Relaxed structures from a DFT study of Mg in place of Ti paired with a vacancy of O at the head-to-tail 90° domain wall on (101) in tetragonal PbTiO3

They can include metastable forms and reference structures, such as a clean host or a free molecule. Learned potentials proposed many of the starting structures, and made any amorphous part.

The defect with the wall at one place (MgO155Pb52Ti51), relaxed in r2SCAN+rVV10:
259
Lattice="5.7218 7.7498 0 -5.7218 7.7498 0 3.587 -0.0001 37.0891" pbc="T T T"
O -4.21 5.813 0.418
O 1.512 5.813 0.416
O -4.209 9.689 0.416
O 1.513 9.687 0.416
O -1.338 1.936 0.473
O -1.34 5.813 0.478
O -1.338 9.69 0.473
O -1.339 13.563 0.473
O 0.118 3.876 1.842
O 0.118 7.75 1.842
O 5.841 7.751 1.841
O 0.119 11.625 1.841
Ti -0.079 1.939 2.085
Ti -0.08 5.813 2.085
Ti -0.079 9.687 2.085
Ti -0.079 13.563 2.083
Pb 2.676 3.876 2.207
Pb -3.046 7.75 2.206
Pb 2.676 7.75 2.207
Pb 2.676 11.625 2.206
O 1.469 1.938 3.271
O -1.391 5.813 3.29
O 1.469 5.813 3.27
O 4.331 5.813 3.288
O -1.391 9.688 3.288
O 1.469 9.688 3.271
O 4.331 9.688 3.288
O 1.469 13.563 3.271
O 2.795 3.876 4.688
O -2.928 7.751 4.688
O 2.794 7.75 4.688
O 2.794 11.625 4.688
Ti -3.181 5.813 4.942
Ti 2.541 5.813 4.943
Ti -3.181 9.688 4.943
Ti 2.541 9.688 4.943
Pb -0.441 3.876 5.045
Pb -0.441 7.75 5.045
Pb 5.281 7.75 5.045
Pb -0.441 11.626 5.045
O 1.239 1.938 6.133
O -1.614 5.813 6.125
O 1.239 5.813 6.132
O 4.108 5.813 6.125
O -1.614 9.688 6.124
O 1.239 9.688 6.133
O 4.108 9.688 6.124
O 1.239 13.563 6.132
O -0.298 3.876 7.548
O -0.298 7.75 7.548
O 5.424 7.75 7.548
O -0.298 11.626 7.548
Ti -0.557 1.938 7.796
Ti -0.557 5.813 7.795
Ti -0.557 9.688 7.796
Ti -0.557 13.563 7.796
Pb 2.181 3.875 7.906
Pb -3.541 7.751 7.906
Pb 2.181 7.751 7.906
Pb 2.181 11.625 7.906
O 1.018 1.939 8.977
O -1.859 5.813 8.987
O 1.018 5.813 8.976
O 3.863 5.813 8.988
O -1.859 9.688 8.987
O 1.018 9.688 8.977
O 3.862 9.688 8.987
O 1.018 13.563 8.976
O 2.331 3.876 10.401
O -3.392 7.751 10.401
O 2.331 7.751 10.401
O 2.33 11.625 10.401
Ti 2.087 5.813 10.648
Ti 2.087 13.563 10.648
Ti 2.087 1.939 10.651
Ti 2.087 9.688 10.651
Pb -0.902 3.877 10.752
Pb -0.902 7.75 10.752
Pb 4.82 7.751 10.754
Pb -0.902 11.625 10.754
O 0.776 1.939 11.845
O -2.069 5.813 11.825
O 0.777 5.813 11.843
O 3.651 5.813 11.829
O -2.067 9.687 11.824
O 0.776 9.688 11.845
O 3.655 9.689 11.824
O 0.776 13.563 11.842
O -0.74 3.877 13.232
O -0.74 7.749 13.232
O 4.983 7.752 13.235
O -0.739 11.624 13.235
Ti -0.916 5.813 13.501
Ti 4.808 5.813 13.502
Ti -0.91 9.685 13.496
Ti 4.812 9.691 13.496
Pb 1.836 3.888 13.576
Pb -3.885 7.748 13.571
Pb 1.836 7.738 13.576
Pb 1.837 11.628 13.571
O 0.598 1.943 14.646
O 0.598 5.813 14.646
O 0.598 9.683 14.646
O 0.598 13.563 14.641
O -2.279 5.813 14.698
O 3.451 5.813 14.709
O -2.277 9.688 14.695
O 3.445 9.688 14.695
O 2.005 3.882 16.071
O 2.005 7.745 16.071
O -3.737 7.752 16.064
O 1.985 11.624 16.064
Ti 2.185 1.944 16.298
Ti 2.198 5.813 16.343
Ti 2.184 9.683 16.298
Ti 2.172 13.563 16.315
Pb -0.552 3.891 16.438
Pb -0.551 7.736 16.438
Pb 5.161 7.765 16.417
Pb -0.561 11.612 16.417
O 0.644 1.936 17.496
O -2.231 5.813 17.519
O 0.65 5.813 17.497
O 3.538 5.813 17.54
O -2.228 9.666 17.511
O 0.644 9.691 17.496
O 3.494 9.71 17.511
O 0.626 13.563 17.484
O -0.69 3.869 18.903
O 5.033 7.741 18.893
O -0.69 7.757 18.903
O -0.688 11.636 18.894
Ti 5.159 5.813 19.113
Ti -0.477 5.813 19.21
Pb -3.144 7.838 19.182
Ti -0.446 9.706 19.178
Ti 5.276 9.67 19.178
Pb 2.578 11.538 19.182
Pb 2.474 3.866 19.315
Pb 2.474 7.761 19.315
O 0.873 5.813 20.337
O 3.716 5.813 20.32
O -2.018 9.693 20.33
O 3.704 9.683 20.33
O 0.866 1.922 20.356
O -2.005 5.813 20.38
O 0.866 9.704 20.356
O 0.858 13.563 20.362
Ti 2.166 13.563 21.649
O 2.373 3.867 21.742
O 2.373 7.759 21.742
O -3.274 7.71 21.786
O 2.448 11.666 21.786
Ti 2.593 1.887 22.032
Ti 2.593 9.739 22.031
Ti 2.566 5.813 22.063
Pb -0.08 3.851 22.232
Pb -0.08 7.776 22.232
Pb 5.412 7.835 22.261
Pb -0.309 11.542 22.261
O 1.044 1.929 23.18
O 1.066 5.813 23.178
O 3.926 5.813 23.208
O -1.799 9.723 23.186
O 1.044 9.697 23.18
O 3.922 9.653 23.186
O 1.127 13.563 23.198
O -0.265 3.825 24.613
O 5.491 7.747 24.622
O -0.265 7.801 24.613
O -0.231 11.629 24.622
Ti 5.749 5.813 24.926
Mg 0.114 5.813 25.027
Ti -0.006 9.661 24.953
Ti 5.716 9.715 24.953
Pb 2.914 3.947 25.133
Pb 2.914 7.679 25.133
Pb -2.709 7.765 25.111
Pb 3.013 11.611 25.111
O 1.336 1.965 26.098
O -1.614 5.813 26.1
O 4.256 5.813 26.122
O -1.547 9.683 26.114
O 1.337 9.661 26.098
O 4.175 9.693 26.114
O 1.327 13.563 26.104
O 1.579 5.813 26.303
O -2.867 7.756 27.519
O 2.855 11.62 27.519
O 2.932 3.848 27.581
O 2.932 7.778 27.581
Ti 3.132 1.928 27.829
Ti 3.083 5.813 27.772
Ti 3.132 9.697 27.829
Ti 3.149 13.563 27.752
Pb 0.409 3.923 27.907
Pb 0.409 7.703 27.907
Pb 6.075 7.721 27.924
Pb 0.353 11.654 27.924
O 1.569 1.941 28.981
O -1.267 5.813 28.951
O 1.598 5.813 29.04
O 4.447 5.813 28.975
O -1.276 9.653 29.001
O 1.569 9.685 28.981
O 4.445 9.723 29.001
O 1.548 13.563 28.958
O 0.258 3.884 30.411
O 0.258 7.742 30.411
O 5.966 7.756 30.393
O 0.244 11.62 30.393
Ti 6.225 5.813 30.631
Ti 0.516 5.813 30.686
Ti 0.508 9.679 30.651
Ti 6.229 9.697 30.651
Pb 3.497 3.892 30.754
Pb -2.232 7.746 30.767
Pb 3.497 7.734 30.754
Pb 3.489 11.63 30.767
O 1.809 1.932 31.842
O -1.068 5.813 31.836
O 4.653 5.813 31.827
O -1.063 9.682 31.833
O 1.809 9.693 31.842
O 4.658 9.693 31.833
O 1.804 13.563 31.828
O 1.815 5.813 31.88
O 3.352 3.874 33.261
O -2.375 7.748 33.256
O 3.352 7.752 33.261
O 3.346 11.628 33.256
Ti 3.598 1.939 33.505
Ti 3.593 5.813 33.509
Ti 3.598 9.687 33.505
Ti 3.595 13.563 33.515
Pb 0.867 3.869 33.619
Pb 6.585 7.749 33.607
Pb 0.867 7.756 33.619
Pb 0.863 11.626 33.607
O 2.029 1.936 34.684
O -0.815 5.813 34.705
O 2.034 5.813 34.694
O 4.907 5.813 34.7
O -0.816 9.686 34.701
O 2.029 9.69 34.684
O 4.906 9.69 34.701
O 2.028 13.563 34.682
O 0.708 3.875 36.097
O 6.428 7.75 36.093
O 0.708 7.751 36.097
O 0.706 11.626 36.093
Pb 3.872 3.876 36.434
Ti 0.89 5.813 36.364
Ti 6.61 5.813 36.36
Pb 3.872 7.75 36.434
Pb -1.85 7.753 36.437
Ti 0.89 9.69 36.361
Ti 6.612 9.686 36.361
Pb 3.872 11.623 36.437

The defect with the wall at one place (MgO155Pb52Ti51), relaxed in r2SCAN+rVV10:
259
Lattice="5.7218 7.7498 0 -5.7218 7.7498 0 2.1353 -0.0001 37.0891" pbc="T T T"
O 1.089 1.938 0.379
O -1.758 5.813 0.434
O 1.102 5.813 0.392
O 3.967 5.813 0.419
O -1.762 9.678 0.437
O 1.089 9.689 0.378
O 3.96 9.699 0.437
O 1.088 13.563 0.361
O -0.3 3.879 1.812
O -0.301 7.747 1.811
O 5.411 7.755 1.792
O -0.311 11.621 1.792
Ti -0.493 1.929 2.038
Ti -0.493 9.697 2.039
Ti -0.522 13.563 2.019
Ti -0.506 5.813 2.058
Pb -3.463 7.77 2.147
Pb 2.259 11.605 2.147
Pb 2.255 3.901 2.212
Pb 2.255 7.725 2.212
O 1.042 1.945 3.235
O -1.827 5.813 3.244
O 3.9 5.813 3.226
O 1.042 9.681 3.235
O 1.034 13.563 3.193
O 1.025 5.813 3.281
O -1.804 9.662 3.256
O 3.918 9.714 3.256
O -3.363 7.742 4.616
O 2.359 11.633 4.615
O 2.342 3.87 4.683
O 2.343 7.756 4.683
Ti -3.678 5.813 4.835
Pb -0.861 3.783 4.935
Pb -0.861 7.843 4.936
Ti -3.611 9.675 4.921
Ti 2.111 9.701 4.921
Ti 2.065 5.813 4.997
Pb 4.848 7.726 5.054
Pb -0.874 11.65 5.054
O 0.756 13.563 6.028
O 0.794 1.93 6.092
O -2.113 5.812 6.071
O 3.652 5.813 6.082
O -2.035 9.621 6.087
O 0.794 9.696 6.092
O 3.687 9.755 6.087
O 0.79 5.813 6.22
Ti -1.067 5.813 7.53
O 4.933 7.749 7.49
O -0.789 11.627 7.491
O -0.615 3.935 7.605
O -0.616 7.691 7.604
Ti -0.928 1.97 7.785
Ti 4.705 5.813 7.804
Ti -0.928 9.656 7.785
Pb 1.932 3.715 7.936
Pb 1.932 7.911 7.936
Pb -3.953 7.72 7.973
Pb 1.769 11.655 7.972
O 0.601 1.867 8.917
O -2.15 5.813 8.946
O 3.343 5.813 8.928
O -2.286 9.679 8.916
O 3.436 9.696 8.916
O 0.601 9.759 8.917
O 0.545 13.563 8.95
O 1.78 3.842 10.285
O 1.78 7.784 10.285
O -3.853 7.738 10.374
O 1.868 11.638 10.373
Ti 1.65 1.947 10.686
Ti 1.65 9.679 10.687
Ti 1.637 13.563 10.695
Pb -1.207 3.973 10.819
Mg 1.758 5.813 10.78
Pb -1.207 7.653 10.819
Pb 4.384 7.738 10.845
Pb -1.338 11.638 10.845
O 0.302 1.935 11.828
O 0.095 5.813 11.842
O 0.302 9.69 11.828
O -2.585 5.813 11.857
O 3.313 5.813 11.925
O 3.163 9.627 11.861
O -2.558 9.749 11.861
O 0.332 13.563 11.869
O -1.233 3.85 13.27
O -1.233 7.776 13.27
O 4.56 7.757 13.303
O -1.162 11.619 13.303
Ti -1.403 5.813 13.479
Ti -1.453 9.699 13.537
Ti 4.269 9.677 13.537
Pb 1.278 3.895 13.634
Ti 4.274 5.813 13.553
Pb 1.278 7.731 13.634
Pb -4.396 7.734 13.656
Pb 1.326 11.642 13.656
O 0.126 1.961 14.699
O -2.724 5.813 14.697
O 0.123 5.813 14.699
O -2.751 9.706 14.731
O 0.126 9.665 14.699
O 2.971 9.669 14.731
O 0.161 13.563 14.71
O 2.97 5.813 14.753
O 1.428 3.882 16.126
O 1.428 7.744 16.126
O -4.288 7.756 16.129
O 1.434 11.62 16.129
Ti 1.17 1.943 16.379
Ti 1.181 5.813 16.39
Ti 1.17 9.683 16.379
Ti 1.173 13.563 16.385
Pb -1.811 3.889 16.481
Pb -1.811 7.737 16.481
Pb 3.908 7.753 16.497
Pb -1.813 11.623 16.497
O -0.135 1.938 17.566
O -2.975 5.813 17.558
O -0.137 5.813 17.566
O 2.733 5.813 17.578
O -2.985 9.696 17.565
O -0.135 9.688 17.566
O 2.737 9.68 17.565
O -0.133 13.563 17.572
O -1.679 3.875 18.987
O 4.046 7.75 18.995
O -1.679 7.751 18.987
O -1.676 11.626 18.995
Ti -1.925 5.813 19.24
Ti 3.795 5.813 19.248
Ti -1.93 9.686 19.237
Ti 3.792 9.69 19.237
Pb 0.803 3.873 19.343
Pb 0.803 7.753 19.343
Pb 6.525 7.752 19.343
Pb 0.803 11.624 19.343
O 2.484 1.937 20.433
O -0.36 5.813 20.412
O 2.485 5.813 20.441
O 5.363 5.813 20.417
O -0.359 9.686 20.412
O 2.484 9.689 20.433
O 5.362 9.69 20.412
O 2.485 13.563 20.431
O 0.959 3.876 21.825
O 0.959 7.75 21.825
O 6.68 7.751 21.825
O 0.958 11.625 21.825
Ti 0.776 1.938 22.091
Ti 0.779 5.813 22.092
Ti 0.776 9.688 22.091
Ti 0.776 13.563 22.092
Pb 3.517 3.874 22.167
Pb -2.205 7.75 22.166
Pb 3.517 7.753 22.167
Pb 3.517 11.626 22.166
O 2.286 1.938 23.236
O 2.286 5.813 23.24
O 2.286 9.688 23.236
O 2.288 13.563 23.236
O -0.585 5.813 23.29
O 5.137 5.813 23.292
O -0.585 9.688 23.291
O 5.136 9.688 23.291
O 3.682 3.876 24.661
O -2.04 7.751 24.66
O 3.682 7.751 24.661
O 3.681 11.625 24.66
Ti -1.841 5.813 24.902
Ti 3.881 5.813 24.903
Ti -1.841 9.688 24.903
Ti 3.881 9.688 24.903
Pb 1.126 3.876 25.025
Pb 1.126 7.75 25.025
Pb 6.848 7.751 25.025
Pb 1.126 11.625 25.025
O 2.333 1.938 26.089
O -0.529 5.813 26.106
O 2.333 5.813 26.09
O 5.193 5.813 26.107
O -0.529 9.688 26.106
O 2.333 9.688 26.089
O 5.193 9.688 26.106
O 2.332 13.563 26.088
O 1.01 3.876 27.507
O 1.01 7.75 27.507
O 6.732 7.751 27.506
O 1.01 11.625 27.506
Ti 1.264 1.939 27.762
Ti 1.265 5.813 27.762
Ti 1.264 9.688 27.762
Ti 1.264 13.563 27.761
Pb 4.247 3.876 27.865
Pb -1.475 7.751 27.864
Pb 4.247 7.751 27.865
Pb 4.246 11.626 27.864
O -0.302 5.813 28.942
O 5.42 5.813 28.942
O -0.302 9.688 28.943
O 5.42 9.688 28.943
O 2.567 13.563 28.949
O 2.567 1.939 28.951
O 2.566 5.813 28.952
O 2.567 9.688 28.951
O 4.107 3.876 30.367
O -1.616 7.751 30.366
O 4.107 7.75 30.367
O 4.106 11.625 30.366
Ti -1.355 5.813 30.614
Ti 4.369 5.813 30.616
Ti -1.354 9.688 30.615
Ti 4.368 9.688 30.615
Pb 1.63 3.877 30.727
Pb 1.63 7.749 30.727
Pb 7.352 7.752 30.724
Pb 1.63 11.624 30.724
O 2.793 1.939 31.796
O -0.052 5.813 31.804
O 2.795 5.813 31.799
O 5.672 5.813 31.804
O -0.052 9.687 31.806
O 2.793 9.687 31.796
O 5.67 9.69 31.805
O 2.791 13.563 31.792
O 1.484 3.877 33.222
O 1.483 7.75 33.222
O 7.204 7.752 33.219
O 1.482 11.624 33.219
Ti 1.729 1.94 33.47
Ti 1.732 5.813 33.474
Ti 1.729 9.687 33.47
Ti 1.726 13.563 33.464
Pb 4.72 3.874 33.572
Pb -1.002 7.75 33.573
Pb 4.72 7.752 33.572
Pb 4.72 11.626 33.573
O 0.161 5.813 34.644
O 5.881 5.813 34.641
O 0.162 9.689 34.647
O 5.884 9.687 34.647
O 3.038 1.938 34.664
O 3.038 5.813 34.672
O 3.038 9.688 34.664
O 3.037 13.563 34.656
O 4.557 3.875 36.054
O -1.165 7.752 36.053
O 4.557 7.751 36.054
O 4.556 11.624 36.052
Ti -0.98 5.813 36.32
Ti 4.733 5.813 36.318
Ti -0.982 9.691 36.323
Ti 4.74 9.684 36.323
Pb 2.002 3.876 36.408
Pb 7.726 7.749 36.382
Pb 2.002 7.75 36.408
Pb 2.004 11.627 36.382

The defect with the wall at one place (MgO155Pb52Ti51), relaxed in r2SCAN+rVV10 with forces of up to 0.11 eV/Å left:
259
Lattice="5.7218 7.7498 0 -5.7218 7.7498 0 3.587 -0.0001 37.0891" pbc="T T T"
O -4.228 5.813 0.401
O 1.494 5.813 0.403
O -4.228 9.688 0.402
O 1.494 9.688 0.402
O -1.36 1.938 0.461
O -1.36 5.813 0.461
O -1.36 9.688 0.461
O -1.36 13.563 0.461
O 0.094 3.876 1.828
O 0.095 7.75 1.828
O 5.817 7.75 1.827
O 0.095 11.625 1.827
Ti -0.104 1.938 2.066
Ti -0.104 5.813 2.067
Ti -0.104 9.688 2.066
Ti -0.103 13.563 2.066
Pb 2.654 3.876 2.186
Pb -3.067 7.751 2.187
Pb 2.654 7.75 2.186
Pb 2.655 11.625 2.187
O 1.443 1.938 3.255
O -1.417 5.813 3.273
O 1.442 5.813 3.255
O 4.307 5.813 3.273
O -1.416 9.689 3.273
O 1.443 9.688 3.255
O 4.306 9.687 3.273
O 1.444 13.563 3.253
O 2.76 3.876 4.674
O 2.76 7.75 4.674
O -2.962 7.751 4.675
O 2.76 11.625 4.675
Ti -3.219 5.813 4.924
Ti 2.498 5.813 4.926
Ti -3.222 9.689 4.926
Ti 2.5 9.686 4.926
Pb -0.481 3.876 5.03
Pb -0.481 7.75 5.03
Pb 5.24 7.751 5.023
Pb -0.482 11.624 5.023
O 1.198 1.937 6.116
O -1.656 5.813 6.111
O 1.198 5.813 6.118
O 4.064 5.813 6.11
O -1.656 9.688 6.111
O 1.198 9.689 6.116
O 4.066 9.688 6.11
O 1.198 13.563 6.113
O -0.351 3.874 7.539
O -0.351 7.752 7.539
O 5.373 7.75 7.534
O -0.349 11.626 7.534
Ti -0.616 1.935 7.782
Ti -0.614 5.813 7.788
Ti -0.616 9.691 7.782
Ti -0.619 13.563 7.777
Pb 2.123 3.884 7.898
Pb 2.123 7.742 7.898
Pb -3.596 7.754 7.873
Pb 2.126 11.621 7.873
O 0.96 1.938 8.962
O -1.917 5.813 8.976
O 0.961 5.813 8.967
O 3.809 5.813 8.977
O -1.921 9.686 8.974
O 0.959 9.688 8.962
O 3.8 9.69 8.974
O 0.964 13.563 8.952
O 2.262 3.875 10.397
O -3.449 7.748 10.378
O 2.262 7.751 10.397
O 2.272 11.628 10.378
Ti 2.04 1.927 10.623
Ti 2.04 9.699 10.623
Ti 2.015 13.563 10.606
Pb -0.938 3.846 10.719
Ti 2.024 5.813 10.659
Pb -0.938 7.78 10.719
Pb 4.774 7.728 10.762
Pb -0.948 11.648 10.762
O 0.721 1.955 11.829
O -2.132 5.813 11.818
O 0.701 5.813 11.837
O 3.577 5.813 11.835
O -2.136 9.688 11.809
O 0.721 9.671 11.829
O 3.586 9.688 11.81
O 0.703 13.563 11.792
O -0.779 3.886 13.204
O -0.779 7.74 13.204
O 4.904 7.755 13.22
O -0.819 11.621 13.22
Ti -1.001 5.813 13.388
Pb 1.878 3.725 13.486
Ti 4.77 5.813 13.536
Pb 1.879 7.902 13.486
Ti -0.919 9.688 13.49
Ti 4.803 9.689 13.49
Pb -3.869 7.723 13.602
Pb 1.853 11.653 13.602
O 0.566 1.963 14.622
O -2.311 5.813 14.629
O 0.566 9.663 14.622
O 0.576 13.563 14.596
O 0.589 5.813 14.658
O -2.326 9.678 14.654
O 3.396 9.698 14.654
O 3.45 5.813 14.782
Ti 1.818 5.813 15.966
O -3.753 7.757 16.027
O 1.969 11.62 16.027
O 2.055 3.9 16.082
O 2.054 7.727 16.082
Ti 2.193 1.978 16.33
Ti 2.193 9.649 16.33
Ti 2.163 13.563 16.348
Pb -0.681 3.804 16.541
Pb -0.68 7.822 16.541
Pb 5.244 7.776 16.52
Pb -0.478 11.6 16.52
O 0.644 1.947 17.477
O -2.205 5.813 17.499
O 0.733 5.813 17.498
O -2.205 9.635 17.49
O 0.644 9.68 17.477
O 3.516 9.741 17.49
O 0.659 13.563 17.463
O -0.642 3.881 18.916
O -0.642 7.745 18.916
O 5.037 7.8 18.9
O -0.684 11.576 18.9
Ti -0.376 5.813 19.216
Ti -0.418 9.715 19.24
Ti 5.304 9.661 19.24
Mg 5.43 5.813 19.314
Pb 2.608 3.859 19.399
Pb -3.199 7.683 19.415
Pb 2.608 7.767 19.399
Pb 2.523 11.693 19.415
O 0.917 1.909 20.391
O -1.882 5.813 20.41
O 0.913 5.813 20.404
O 3.694 5.813 20.391
O -1.964 9.69 20.403
O 0.917 9.718 20.391
O 3.758 9.686 20.403
O 1.155 13.563 20.603
O 2.432 3.869 21.808
O 2.432 7.757 21.808
O -3.212 7.778 21.872
O 2.51 11.598 21.872
Ti 2.724 5.813 22.038
Ti 2.705 1.947 22.117
Ti 2.705 9.679 22.117
Ti 2.658 13.563 22.056
Pb -0.073 3.904 22.21
Pb -0.073 7.722 22.21
Pb 5.709 7.7 22.186
Pb -0.013 11.677 22.186
O 1.121 5.813 23.25
O 4.026 5.813 23.241
O 1.141 1.936 23.271
O -1.701 5.813 23.265
O -1.705 9.722 23.291
O 1.141 9.69 23.271
O 4.017 9.654 23.291
O 1.171 13.563 23.332
O -0.197 3.87 24.68
O 5.539 7.742 24.699
O -0.197 7.756 24.681
O -0.183 11.634 24.699
Ti 0.061 5.813 24.912
Ti 0.066 9.698 24.932
Ti 5.787 9.678 24.932
Pb 3.045 3.881 25.05
Ti 5.796 5.813 24.967
Pb -2.669 7.734 25.036
Pb 3.045 7.746 25.05
Pb 3.053 11.643 25.036
O 1.36 1.944 26.131
O -1.515 5.813 26.114
O 1.355 5.813 26.117
O 4.208 5.813 26.121
O -1.509 9.693 26.119
O 1.36 9.683 26.131
O 4.213 9.683 26.119
O 1.365 13.563 26.169
O 2.89 3.878 27.54
O 2.89 7.748 27.54
O -2.826 7.752 27.546
O 2.895 11.624 27.546
Ti 3.154 1.937 27.783
Ti 3.15 5.813 27.793
Ti 3.154 9.69 27.783
Ti 3.149 13.563 27.787
Pb 0.411 3.877 27.891
Pb 0.411 7.75 27.891
Pb 6.136 7.756 27.904
Pb 0.414 11.62 27.904
O 1.576 1.94 28.972
O -1.271 5.813 28.981
O 1.575 5.813 28.97
O 4.449 5.813 28.985
O -1.273 9.69 28.982
O 1.576 9.686 28.972
O 4.449 9.686 28.982
O 1.581 13.563 28.982
O 0.256 3.876 30.395
O 0.256 7.75 30.395
O 5.981 7.751 30.399
O 0.259 11.625 30.399
Ti 0.516 5.813 30.639
Ti 6.242 5.813 30.643
Ti 0.519 9.686 30.64
Ti 6.241 9.69 30.64
Pb 3.503 3.874 30.749
Pb -2.22 7.751 30.745
Pb 3.503 7.752 30.749
Pb 3.502 11.625 30.745
O 1.818 1.94 31.834
O -1.061 5.813 31.823
O 1.816 5.813 31.833
O 4.662 5.813 31.826
O -1.06 9.687 31.824
O 1.818 9.686 31.834
O 4.662 9.689 31.824
O 1.817 13.563 31.84
O 3.344 3.875 33.248
O -2.379 7.751 33.248
O 3.344 7.75 33.248
O 3.343 11.625 33.248
Ti 3.592 1.938 33.492
Ti 3.592 5.813 33.492
Ti 3.592 9.688 33.492
Ti 3.59 13.563 33.491
Pb 0.862 3.876 33.595
Pb 0.862 7.75 33.595
Pb 6.584 7.751 33.595
Pb 0.862 11.625 33.595
O 2.019 1.938 34.672
O -0.826 5.813 34.69
O 2.019 5.813 34.672
O 4.896 5.813 34.692
O -0.826 9.688 34.691
O 2.019 9.687 34.672
O 4.896 9.688 34.691
O 2.02 13.563 34.673
O 0.688 3.875 36.081
O 0.688 7.75 36.081
O 6.41 7.75 36.081
O 0.689 11.625 36.081
Ti 0.874 5.813 36.342
Ti 6.596 5.813 36.342
Ti 0.875 9.688 36.342
Ti 6.596 9.688 36.342
Pb 3.862 3.875 36.416
Pb -1.86 7.75 36.416
Pb 3.862 7.75 36.416
Pb 3.862 11.625 36.416
